Relaxed crystal structures

MgCN3H3 (P63/m), relaxed in r2SCAN:
{"group": "P6_3/m", "cell": {"a": 5.066, "c": 5.656}, "sites": [["Mg", "2b", 0, 0, 0], ["C", "2c", "1/3", "2/3", 0.25], ["N", "6h", 0.0984, 0.3756, 0.25], ["H", "6h", 0.4841, 0.0945, 0.25]]}

Ag2O2(CO3) (Imm2), relaxed in r2SCAN:
{"group": "Imm2", "cell": {"a": 5.396, "b": 3.087, "c": 15.322}, "sites": [["Ag", "2a", 0, 0, 0.0922], ["Ag", "2a", 0, 0, 0.4994], ["C", "2a", 0, 0, 0.2518], ["O", "2a", 0, 0, 0.3308], ["O", "4c", 0.2013, 0, 0.203], ["O", "4c", 0.2585, 0, -0.0038]]}

Zn2C (Fm-3m), relaxed in r2SCAN:
{"group": "Fm-3m", "cell": {"a": 5.157}, "sites": [["C", "4a", 0, 0, 0], ["Zn", "8c", 0.25, 0.25, 0.25]]}

Zn2C (Pn-3m), relaxed in r2SCAN:
{"group": "Pn-3m", "origin": 1, "cell": {"a": 4.451}, "sites": [["C", "2a", 0, 0, 0], ["Zn", "4b", 0.25, 0.25, 0.25]]}

MgZnC (F-43m), relaxed in r2SCAN:
{"group": "F-43m", "cell": {"a": 5.251}, "sites": [["C", "4a", 0, 0, 0], ["Zn", "4c", 0.25, 0.25, 0.25], ["Mg", "4d", 0.75, 0.75, 0.75]]}

MgCdC (F-43m), relaxed in r2SCAN:
{"group": "F-43m", "cell": {"a": 5.609}, "sites": [["C", "4a", 0, 0, 0], ["Cd", "4c", 0.25, 0.25, 0.25], ["Mg", "4d", 0.75, 0.75, 0.75]]}

CaCdC (F-43m), relaxed in r2SCAN:
{"group": "F-43m", "cell": {"a": 6.134}, "sites": [["C", "4a", 0, 0, 0], ["Cd", "4c", 0.25, 0.25, 0.25], ["Ca", "4b", 0.5, 0.5, 0.5]]}

CaCdC (F-43m), relaxed in r2SCAN:
{"group": "F-43m", "cell": {"a": 5.956}, "sites": [["C", "4a", 0, 0, 0], ["Cd", "4c", 0.25, 0.25, 0.25], ["Ca", "4d", 0.75, 0.75, 0.75]]}
